Relaxed crystal structures

Rb2NiTeO6 (P-3m1), relaxed in r2SCAN+U:
{"group": "P-3m1", "cell": {"a": 6.127, "c": 5.072}, "sites": [["Rb", "2d", "1/3", "2/3", 0.8201], ["Ni", "1a", 0, 0, 0], ["Te", "1b", 0, 0, 0.5], ["O", "6i", 0.1359, 0.2718, 0.2443]]}

K3Ni2IO9 (P63/mmc), relaxed in r2SCAN+U:
{"group": "P6_3/mmc", "cell": {"a": 5.809, "c": 14.92}, "sites": [["K", "2d", "1/3", "2/3", 0.75], ["K", "4f", "1/3", "2/3", 0.1093], ["I", "2a", 0, 0, 0], ["Ni", "4e", 0, 0, 0.17], ["O", "6h", 0.1372, 0.2744, 0.25], ["O", "12k", 0.8566, 0.7132, 0.0822]]}

K2Ba2Ni3TeO12 (P-3m1), relaxed in r2SCAN+U:
{"group": "P-3m1", "cell": {"a": 5.718, "c": 9.834}, "sites": [["K", "2d", "1/3", "2/3", 0.8548], ["Ba", "2d", "1/3", "2/3", 0.3607], ["Te", "1a", 0, 0, 0], ["Ni", "2c", 0, 0, 0.2576], ["Ni", "1b", 0, 0, 0.5], ["O", "6i", 0.1472, 0.2944, 0.1298], ["O", "6i", 0.8568, 0.7136, 0.3773]]}

Ba2NiPtO6 (P21/m), no spin, relaxed in r2SCAN+U:
{"group": "P2_1/m", "cell": {"a": 5.199, "b": 5.694, "c": 9.748, "beta": 89.97}, "sites": [["Ba", "2e", 0.2379, 0.25, 0.0852], ["Ba", "2e", 0.7564, 0.25, 0.4166], ["Ni", "2e", 0.093, 0.25, 0.7503], ["Pt", "2e", 0.5923, 0.25, 0.7507], ["O", "2e", 0.3266, 0.25, 0.6005], ["O", "2e", 0.8633, 0.25, 0.8996], ["O", "4f", 0.1373, 0.5287, 0.3242], ["O", "4f", 0.3253, 0.028, 0.8256]]}

Ba2NiPtO6 (P31m), no spin, relaxed in r2SCAN+U:
{"group": "P31m", "cell": {"a": 9.805, "c": 5.196}, "sites": [["Ba", "3c", 0.3332, 0, 0], ["Ba", "3c", 0.6647, 0, 0.48], ["Ni", "1a", 0, 0, 0.341], ["Ni", "2b", "1/3", "2/3", 0.1559], ["Pt", "1a", 0, 0, 0.8404], ["Pt", "2b", "1/3", "2/3", 0.6565], ["O", "3c", 0.1492, 0, 0.5739], ["O", "3c", 0.8517, 0, 0.1111], ["O", "6d", 0.1842, 0.6663, 0.9233], ["O", "6d", 0.1853, 0.5177, 0.3859]]}

K2Ba4Ni5TeO18 (P-3m1), relaxed in r2SCAN+U:
{"group": "P-3m1", "cell": {"a": 5.689, "c": 14.606}, "sites": [["K", "2d", "1/3", "2/3", 0.9024], ["Ba", "2d", "1/3", "2/3", 0.2444], ["Ba", "2d", "1/3", "2/3", 0.5808], ["Te", "1a", 0, 0, 0], ["Ni", "2c", 0, 0, 0.1735], ["Ni", "2c", 0, 0, 0.3371], ["Ni", "1b", 0, 0, 0.5], ["O", "6i", 0.1477, 0.2954, 0.0875], ["O", "6i", 0.856, 0.712, 0.2542], ["O", "6i", 0.1461, 0.2922, 0.4183]]}

Ba2NiPtO6 (P21/m), relaxed in r2SCAN:
{"group": "P2_1/m", "cell": {"a": 5.201, "b": 5.693, "c": 9.746, "beta": 89.96}, "sites": [["Ba", "2e", 0.2379, 0.25, 0.0852], ["Ba", "2e", 0.7565, 0.25, 0.4166], ["Ni", "2e", 0.0928, 0.25, 0.7503], ["Pt", "2e", 0.5921, 0.25, 0.7506], ["O", "2e", 0.3261, 0.25, 0.6006], ["O", "2e", 0.8635, 0.25, 0.8995], ["O", "4f", 0.1371, 0.5289, 0.3242], ["O", "4f", 0.3248, 0.0282, 0.8256]]}

Ba2NiPtO6 (Pmn21), relaxed in r2SCAN+U:
{"group": "Pmn2_1", "cell": {"a": 5.693, "b": 5.197, "c": 9.749}, "sites": [["Ba", "2a", 0, 1.003, 0.085], ["Ba", "2a", 0, 0.4888, 0.4163], ["Ni", "2a", 0, 0.8421, 0.7509], ["Pt", "2a", 0, 0.3416, 0.7514], ["O", "2a", 0, 0.0761, 0.6015], ["O", "2a", 0, 0.6124, 0.9009], ["O", "4b", 0.2221, 0.0749, 0.8259], ["O", "4b", 0.2216, 0.6111, 0.676]]}
